Relaxed surfaces of Sc3Cu4Si4 (Immm)

Miller indices refer to the conventional cell with roughly a = 3.9 Å, b = 6.4 Å, c = 13.0 Å. A slab's termination, or an adsorbate's site, needn't be the most stable one. Unless it was free, the lattice is the bulk crystal's, which may come from another functional.

A (121) slab (20 Cu, 15 Sc and 20 Si atoms), relaxed in PBEsol:
55
Lattice="7.4687 0 0 -2.7188 8.8913 0 0 0 25.9622" pbc="T T F"
Si 5.061 1.353 7.641
Cu 1.85 8.026 7.64
Si 1.43 2.556 7.813
Sc 0.894 5.165 7.963
Cu -0.816 2.97 8.053
Sc 7.444 0.074 8.241
Cu 5.642 5.876 8.29
Si 3.382 6.443 8.325
Sc 3.789 3.672 8.454
Si -0.293 7.564 8.579
Cu 2.928 0.995 8.666
Si 6.106 4.239 9.936
Cu 5.503 1.891 9.952
Si 2.41 5.335 10.256
Sc 1.98 8.105 10.283
Cu 0.154 6.017 10.448
Sc 1.023 2.892 10.546
Cu -0.811 8.704 10.65
Si 7.126 0.494 10.906
Sc 4.809 6.611 10.856
Si 3.432 1.587 11.068
Cu 4.039 3.912 11.219
Cu -0.93 4.769 12.258
Si -0.387 7.103 12.467
Sc 5.709 2.093 12.711
Si 3.415 8.2 12.712
Cu 1.169 8.867 12.86
Sc 2.053 5.801 12.981
Cu 2.937 2.735 13.102
Sc 1.115 0.618 13.251
Si 0.691 3.403 13.25
Si 4.493 4.499 13.495
Cu 5.036 6.833 13.704
Cu 0.067 7.69 14.744
Si 3.392 1.124 14.894
Si -0.302 2.217 15.056
Sc -0.703 4.991 15.106
Cu 4.917 2.898 15.313
Sc 3.083 8.71 15.416
Cu 3.952 5.585 15.514
Sc 2.126 3.497 15.679
Si 1.696 6.267 15.706
Cu 1.322 0.82 16.01
Si -2.001 7.364 16.026
Cu 3.897 1.716 17.296
Si 4.399 4.038 17.383
Sc 0.316 7.931 17.508
Si 0.724 5.16 17.637
Sc -0.619 2.637 17.721
Cu -1.536 5.726 17.672
Cu -2.547 8.632 17.909
Sc 3.212 6.437 17.999
Si 5.395 0.155 18.149
Si 1.763 1.358 18.321
Cu 2.256 3.577 18.322

A (001) slab (8 Cu, 6 Sc and 8 Si atoms), relaxed in PBEsol with the first 8 atoms held:
22
Lattice="3.9157 0 0 0 6.3472 0 0 0 26.2129" pbc="T T F"
Si 1.958 3.174 11.113
Cu 0 1.942 11.698
Cu 0 4.405 11.698
Sc 1.958 0 12.292
Si 0 1.195 13.921
Sc 1.958 3.174 13.921
Si 0 5.152 13.921
Sc 1.958 0 15.551
Si 1.958 1.974 7.408
Si 1.958 4.373 7.408
Sc 0 0 7.509
Sc 0 3.174 8.995
Cu 1.958 1.233 9.667
Cu 1.958 5.114 9.667
Si 0 0 10.289
Cu 0 1.922 16.158
Cu 0 4.425 16.158
Si 1.958 3.174 16.72
Si 0 0 17.779
Cu 1.958 1.258 18.06
Cu 1.958 5.089 18.06
Sc 0 3.174 18.677

A (011) slab (8 Cu, 6 Sc and 8 Si atoms), relaxed in PBEsol:
22
Lattice="3.9157 0 0 1.9578 7.2076 0 0 0 24.8624" pbc="T T F"
Sc 1.958 7.141 7.476
Si 1.958 1.772 7.711
Cu 1.958 4.054 7.809
Si 3.916 5.317 8.219
Cu 1.958 0.178 9.476
Sc 3.916 2.753 9.487
Cu 1.958 5.449 9.745
Si 3.916 0.306 10.88
Si 1.958 3.712 11.335
Cu 1.958 1.396 11.602
Sc 3.916 5.669 11.751
Sc 3.916 2.716 13.112
Cu 1.958 6.988 13.261
Si 1.958 4.672 13.527
Si 1.958 0.87 13.983
Cu 1.958 2.936 15.117
Cu 3.916 0.999 15.386
Sc 3.916 5.631 15.375
Si 3.916 3.067 16.643
Cu 1.958 4.331 17.054
Si 1.958 6.612 17.151
Sc 1.958 1.243 17.386

A (114) slab (20 Cu, 15 Sc and 20 Si atoms), relaxed in PBEsol:
55
Lattice="7.4578 0 0 0.3829 9.2898 0 0 0 25.9547" pbc="T T F"
Si 0.928 7.183 7.844
Si 0.147 1.906 8.05
Cu 3.971 4.738 7.984
Sc 2.438 0.08 8.304
Sc 1.138 4.464 8.321
Si 3.636 2.531 8.443
Cu 5.915 3.452 8.415
Cu 5.312 1.003 8.503
Sc 5.812 6.896 8.474
Si 3.045 6.643 8.672
Cu 7.735 9.071 9.057
Cu 1.728 2.301 9.872
Si 6.469 4.903 10.156
Si 5.822 8.84 10.39
Cu 3.765 1.259 10.632
Sc 3.747 4.492 10.648
Sc 1.005 6.85 10.648
Cu 3.671 7.811 10.647
Sc 6.537 2.109 10.719
Si 1.585 0.192 10.93
Si 1.045 4.103 11.137
Cu 5.774 6.739 11.471
Cu 7.448 9.145 12.18
Si 4.395 2.536 12.488
Si 3.761 6.464 12.677
Sc 1.673 2.117 12.977
Sc 6.392 4.454 12.953
Cu 1.637 5.372 13.004
Cu 2.092 8.152 12.951
Sc 4.795 9.07 13.002
Si 7.426 7.06 13.277
Si 6.409 1.698 13.467
Cu 3.739 4.379 13.775
Cu 5.413 6.784 14.483
Si 2.301 0.13 14.818
Si 1.761 4.042 15.025
Sc 4.267 2.125 15.235
Cu 7.039 2.974 15.322
Cu 7.515 5.713 15.307
Sc 2.724 6.674 15.307
Sc 7.439 9.031 15.307
Si 5.364 4.683 15.564
Si 4.718 8.621 15.799
Cu 1.618 1.932 16.083
Cu 3.452 4.453 16.898
Si 0.684 6.881 17.283
Cu 4.889 0.782 17.539
Si 7.168 1.703 17.511
Cu 5.492 3.231 17.452
Sc 5.375 6.628 17.481
Sc 2.591 9.059 17.633
Sc 0.908 4.154 17.651
Si 3.199 2.328 17.905
Cu 7.216 8.785 17.971
Si 2.801 6.34 18.11
